Relaxed point defects in Bi2GeTe5 (P-1)

Each is one defect in a periodic cell, named by the atoms that it adds and removes. Nearby atoms may have rearranged, and its site needn't be the most stable one. Unless it was free, the lattice is the bulk crystal's, which may come from another functional.

One Ge vacancy (Bi16Ge7Te40), relaxed in r2SCAN+rVV10:
63
Lattice="9.6945 -0.3864 8.5473 8.0234 11.8554 0.0262 3.059 23.0794 8.4636" pbc="T T T"
Te 4.258 3.042 2.193
Te 3.005 8.569 2.205
Ge 4.298 10.853 2.44
Bi 7.313 6.813 3.085
Te 6.621 9.935 3.249
Te 9.313 16.836 3.716
Te 10.992 11.229 3.817
Bi 8.289 19.773 3.857
Bi 5.96 3.147 4.581
Te 4.789 6.095 4.732
Te 3.332 11.878 4.653
Te 7.614 13.161 5.079
Bi 6.881 16.238 5.544
Te 9.148 7.396 5.619
Te 5.894 19.159 5.63
Ge 9.908 12.245 5.972
Te 11.281 14.485 6.277
Te 10.167 20.455 6.423
Bi 5.351 12.506 7.029
Ge 12.493 19.313 7.01
Te 6.244 9.356 7.104
Bi 8.527 0.745 7.169
Te 4.321 15.397 7.177
Te 7.695 3.655 7.309
Te 8.608 16.772 8.038
Bi 11.115 7.856 8.205
Te 9.972 10.885 8.157
Bi 7.808 19.879 8.184
Te 11.785 4.8 8.253
Te 6.735 22.811 8.327
Te 13.826 11.759 8.734
Te 10.8 23.41 8.839
Bi 12.859 14.729 8.875
Bi 9.672 26.303 8.942
Te 8.694 29.324 8.953
Te 12.071 17.795 9.091
Te 17.667 15.674 9.846
Te 16.369 19.119 9.84
Te 12.965 30.806 9.786
Bi 11.99 33.569 9.806
Bi 15.396 22.039 9.918
Te 14.453 25.127 9.883
Ge 8.199 15.164 10.053
Te 10.499 13.978 10.592
Te 9.352 20.026 10.789
Ge 10.845 22.161 11.092
Te 11.507 27.04 11.433
Te 14.795 15.22 11.475
Bi 13.886 18.211 11.554
Te 13.152 21.271 11.894
Te 15.792 28.298 12.344
Te 17.302 22.512 12.428
Bi 14.586 31.236 12.378
Te 11.301 17.511 13.139
Bi 12.336 14.548 13.25
Te 9.758 23.167 13.332
Te 13.963 24.478 13.765
Bi 13.287 27.553 14.044
Ge 16.313 23.612 14.558
Te 17.658 25.861 14.92
Te 16.527 31.661 14.928
Ge 18.857 30.526 15.484
Te 12.505 20.67 15.581
